Relaxed point defects in Cu2ZnGeTe4 (I-4)

Each is one defect in a periodic cell, named by the atoms that it adds and removes. Nearby atoms may have rearranged, and its site needn't be the most stable one. Unless it was free, the lattice is the bulk crystal's, which may come from another functional.

One interstitial B atom (BCu12Ge6Te24Zn6, charge +3), relaxed in r2SCAN:
49
Lattice="3.011 -9.0331 -5.9976 3.011 9.0331 -5.9976 9.0331 -3.011 5.9976" pbc="T T T"
Cu 5.98 -3.069 -9.085
Cu 6.004 3.021 -8.975
Te 7.451 -1.559 -7.535
Te 4.465 1.63 -7.459
Te 4.473 -4.449 -7.405
Cu 8.958 -2.95 -6.026
Zn 5.966 0.019 -6.026
Zn 12.007 -0.003 -5.969
Zn 6.244 -6.156 -5.755
Te 7.576 1.512 -4.578
Te 4.468 4.516 -4.593
Te 4.424 -7.536 -4.485
Te 7.685 -4.487 -4.463
Te 13.479 -4.481 -4.48
Te 4.492 -1.544 -4.52
Te 10.403 -1.492 -4.524
Te 11.119 -7.243 -4.169
B 12.976 -6.432 -3.354
Cu 2.989 -0.083 -3.055
Ge 6.01 3.004 -3.09
Ge 6.026 -9.055 -3.023
Ge 6.037 -3.032 -2.984
Cu 8.97 0.041 -3.037
Cu 9.04 5.972 -3.002
Cu 9.071 -5.98 -2.891
Ge 11.891 -2.888 -2.883
Te 10.566 1.428 -1.581
Te 4.414 1.513 -1.604
Te 7.391 4.646 -1.56
Te 7.553 -7.499 -1.517
Te 4.55 -4.609 -1.499
Te 1.529 -1.492 -1.503
Te 7.522 -1.408 -1.507
Te 10.447 -10.746 -1.365
Te 10.482 -4.503 -1.372
Cu 5.65 -0.222 -0.363
Zn 9.099 3.153 -0.396
Cu 6.054 -6.053 -0.05
Cu 11.994 -5.971 0.036
Zn 3.086 -3.017 -0.027
Cu 0.125 -0.013 -0.045
Cu 11.979 0.039 0.014
Zn 8.914 -2.951 0.071
Te 10.611 -7.551 1.462
Te 7.434 -4.561 1.483
Te 10.64 -1.554 1.458
Te 4.624 -1.495 1.496
Ge 9.065 -6.02 2.941
Ge 9.112 -0.317 3.182

One interstitial B atom (BCu12Ge6Te24Zn6, charge +1), relaxed in r2SCAN:
49
Lattice="3.011 -9.0331 -5.9976 3.011 9.0331 -5.9976 9.0331 -3.011 5.9976" pbc="T T T"
Cu 6.072 -0.025 -11.879
Cu 6 3.03 -8.972
Cu 5.945 -3.077 -8.864
Ge 8.965 0.139 -8.839
Te 4.369 -4.662 -7.612
Te 7.516 -1.573 -7.446
Te 4.512 1.608 -7.441
Zn 5.976 -5.942 -6.068
Cu 3.141 -3.094 -6.065
Zn 5.937 5.859 -6.115
Cu 9.08 -2.989 -6.005
Zn 6.016 0.018 -5.975
Zn 12.019 0.02 -5.862
Cu 3.012 3.045 -5.946
Cu 9.059 3.025 -5.949
Te 4.48 -7.478 -4.476
Te 7.573 -4.457 -4.536
Te 4.429 -1.502 -4.52
Te 7.614 1.514 -4.49
Te 13.641 -4.524 -4.436
Te 10.437 -1.508 -4.423
Te 4.453 4.513 -4.428
Cu 8.966 -5.923 -2.984
Ge 6.014 -2.971 -3.023
Ge 12.076 -2.992 -2.971
Cu 3.065 -0.006 -2.955
Ge 6.08 3.024 -2.98
Cu 9.034 0.048 -2.929
Te 7.586 4.71 -1.601
Te 4.585 -4.602 -1.5
Te 10.633 -4.636 -1.511
Te 4.571 1.453 -1.459
Te 7.585 -7.419 -1.414
Te 7.587 -1.482 -1.417
Te 1.52 -1.411 -1.444
Te 10.564 1.484 -1.439
Te 10.469 -10.677 -1.266
Zn 9.077 3.161 -0.078
Zn 9.226 -3.076 -0.016
Cu 6.094 0.009 0.073
Te 7.413 1.745 1.429
Te 10.64 -7.468 1.492
Te 7.554 -4.51 1.461
Te 10.633 -1.523 1.509
Te 4.425 -1.413 1.467
B 6.831 -1.283 1.481
Ge 8.495 -0.418 2.604
Cu 6.147 -2.807 2.78
Ge 9.076 -6.016 3.038

One interstitial B atom (BCu12Ge6Te24Zn6, charge -1), loosely relaxed in r2SCAN:
49
Lattice="3.011 -9.0331 -5.9976 3.011 9.0331 -5.9976 9.0331 -3.011 5.9976" pbc="T T T"
Cu 6.065 -2.888 -9.053
Te 4.563 -4.278 -7.519
Te 7.569 -1.49 -7.504
Te 4.576 1.631 -7.502
Zn 5.97 -5.929 -6.049
Cu 3.043 -2.9 -6.024
Cu 9.117 -2.919 -6.013
Zn 6.07 0.061 -5.974
Zn 5.973 6.016 -6.022
Cu 8.995 3.085 -5.937
Cu 3.076 2.756 -5.736
Te 4.442 -7.48 -4.57
Te 7.538 -4.391 -4.573
Te 13.65 -4.391 -4.599
Te 10.155 -7.322 -4.473
Te 4.476 -1.46 -4.497
Te 10.579 -1.399 -4.547
Te 4.469 4.485 -4.457
Te 7.647 1.546 -4.425
Cu 2.996 -5.956 -3.085
Ge 6.031 -8.954 -3.042
Cu 8.741 -5.909 -2.965
Ge 5.949 -3.024 -3.022
Ge 12.074 -2.958 -3.027
Cu 9.011 -0.109 -2.964
Ge 11.843 2.793 -2.919
Ge 6.07 3.048 -2.932
Cu 3.15 -0.125 -2.746
Te 10.735 -10.421 -1.722
Te 10.583 -4.671 -1.685
Te 4.48 -4.593 -1.503
Te 1.445 -1.539 -1.506
Te 7.428 -1.491 -1.508
Te 7.618 4.681 -1.524
Te 7.454 -7.428 -1.413
Te 4.529 1.506 -1.432
Te 10.122 0.97 -0.835
Zn 8.953 -3.233 -0.299
Zn 9.21 -8.971 -0.128
Cu 6 -0.001 0.016
Zn 8.882 3.101 0.144
B 10.097 -0.174 1.075
Te 10.781 -2.188 1.32
Te 10.632 -7.424 1.414
Te 7.516 -4.483 1.445
Te 4.536 -1.493 1.464
Ge 9.057 0.436 2.759
Cu 6.126 -2.906 2.918
Cu 9.071 -2.916 5.849

One interstitial B atom (BCu12Ge6Te24Zn6, atomic moments summing to 0.6 μB), loosely relaxed in r2SCAN:
49
Lattice="3.011 -9.0331 -5.9976 3.011 9.0331 -5.9976 9.0331 -3.011 5.9976" pbc="T T T"
Cu 6.134 -3.197 -9.004
Ge 8.967 -0.022 -8.965
Cu 5.889 3.034 -8.896
Te 4.517 -4.503 -7.453
Te 7.429 -1.559 -7.466
Te 4.307 1.732 -7.34
Cu 8.959 -2.993 -5.996
Zn 5.948 0.131 -6.025
Zn 5.928 -6.105 -5.9
Zn 11.948 -0.026 -5.95
B 2.786 5.237 -5.033
Te 13.872 -4.871 -4.802
Te 4.837 4.643 -4.655
Te 4.483 -1.53 -4.58
Te 7.579 -4.556 -4.527
Te 10.413 -1.536 -4.483
Te 7.604 1.505 -4.512
Te 4.314 -7.557 -4.403
Ge 6.056 -3.009 -3.05
Ge 12.14 -3.035 -3.052
Cu 8.941 -0.073 -3.052
Cu 3.093 0.069 -3.149
Cu 9.004 -6.013 -2.953
Cu 9.043 5.958 -2.918
Ge 5.999 2.834 -2.835
Te 1.55 -1.339 -1.684
Te 10.409 1.459 -1.642
Te 7.477 -7.48 -1.478
Te 4.55 -4.564 -1.542
Te 10.526 -4.545 -1.481
Te 7.495 -1.448 -1.46
Te 10.512 -10.63 -1.419
Te 7.471 4.584 -1.429
Te 4.408 1.29 -1.328
Zn 3.218 -2.718 -0.29
Cu 0.11 -0.01 -0.09
Cu 6.017 -5.999 -0.004
Cu 12.024 -6.029 -0.032
Zn 9.057 -2.996 -0.007
Zn 8.886 2.93 -0.034
Cu 6.031 -0.065 0.103
Cu 11.938 0.415 0.087
Te 10.581 -7.538 1.449
Te 7.451 -4.491 1.481
Te 10.62 -1.396 1.456
Te 4.584 -1.529 1.592
Te 7.433 1.467 1.561
Ge 9.03 -6.012 2.935
Ge 9.019 -0.037 3.047

One interstitial B atom (BCu12Ge6Te24Zn6, charge +2, atomic moments summing to 0.7 μB), relaxed in r2SCAN:
49
Lattice="3.011 -9.0331 -5.9976 3.011 9.0331 -5.9976 9.0331 -3.011 5.9976" pbc="T T T"
Cu 5.983 -3.091 -9.065
Te 7.468 -1.556 -7.551
Te 4.494 1.622 -7.487
Te 4.492 -4.382 -7.368
Cu 8.966 -2.949 -6.036
Zn 5.979 0.011 -6.041
Zn 12.001 -0.016 -5.969
Zn 6.205 -6.104 -5.8
Te 7.586 1.497 -4.576
Te 4.463 4.504 -4.589
Te 4.441 -7.53 -4.507
Te 7.681 -4.487 -4.472
Te 13.516 -4.499 -4.485
Te 4.499 -1.531 -4.51
Te 10.37 -1.468 -4.518
Te 11.091 -7.213 -4.144
B 12.983 -6.441 -3.357
Ge 6.014 3.001 -3.094
Ge 6.034 -9.038 -3.019
Cu 3.007 -6.008 -3.005
Ge 6.041 -3.032 -2.99
Cu 2.994 -0.078 -3.045
Cu 8.967 0.049 -3.009
Cu 9.032 5.961 -3.017
Cu 9.069 -5.964 -2.898
Ge 11.911 -2.889 -2.929
Te 4.409 1.524 -1.602
Te 7.4 4.635 -1.563
Te 7.563 -7.49 -1.522
Te 4.548 -4.609 -1.503
Te 1.529 -1.499 -1.504
Te 7.512 -1.41 -1.496
Te 10.555 1.427 -1.547
Te 10.485 -4.488 -1.395
Te 10.41 -10.797 -1.331
Cu 5.635 -0.22 -0.367
Zn 9.06 3.126 -0.334
Cu 6.053 -6.058 -0.054
Zn 3.08 -3.023 -0.018
Cu 0.128 -0.027 -0.036
Cu 12.006 0.012 -0.005
Cu 11.975 -5.927 0.053
Zn 8.925 -2.958 0.063
Te 10.649 -1.582 1.434
Te 10.599 -7.541 1.457
Te 7.436 -4.565 1.478
Te 4.62 -1.491 1.497
Ge 9.049 -6.034 2.955
Ge 9.118 -0.33 3.206
